Relaxed structures: R-3m Sb(0001) on R-3m Bi2Te3(0001)

1 cell of Sb(0001) on 1 of Bi2Te3(0001), with [2-1-10] along [1-210]; the film is strained by +1.5% and +1.5% in the plane and −2.0% along its normal. The learned potential PET-MAD placed the film on the substrate, for up to three pairs of terminations. DFT then relaxed up to 6 Å on each side of the interface, with the rest of the substrate held and the rest of the film rigid, and the same atoms of each slab alone.

The interface (Bi6Sb8Te9), relaxed in r2SCAN+rVV10:
23
Lattice="4.3932 0 0 -2.1966 3.8046 0 0 0 57.6" pbc="T T F"
Te 0.007 0.005 6.899
Bi 2.203 1.273 8.606
Te 0.003 2.54 10.67
Bi 0 0 12.707
Te 2.197 1.268 14.426
Te 0 2.536 17.438
Bi 0 0 19.157
Te 2.197 1.268 21.195
Bi 0 2.536 23.234
Te 0 0 24.953
Te 2.197 1.268 27.965
Bi 0 2.536 29.684
Te 2.198 3.8 31.729
Bi 2.191 1.266 33.76
Te -0.006 2.534 35.489
Sb 2.196 3.792 38.026
Sb 2.184 1.262 39.524
Sb -0.007 2.525 41.776
Sb 4.366 0 43.271
Sb 2.17 1.269 45.488
Sb -0.027 2.539 46.949
Sb 4.363 0.004 49.247
Sb 2.166 1.27 50.718

The strained slab of R-3m Sb(0001) alone (Sb8), relaxed in r2SCAN+rVV10:
8
Lattice="4.3932 0 0 -2.1966 3.8046 0 0 0 25.92" pbc="T T F"
Sb -2.18 3.778 6.591
Sb 2.204 1.247 8.093
Sb 0.006 2.514 10.361
Sb 2.188 3.79 11.851
Sb 2.188 1.254 14.068
Sb -0.009 2.524 15.529
Sb 2.185 3.795 17.827
Sb 2.184 1.256 19.298
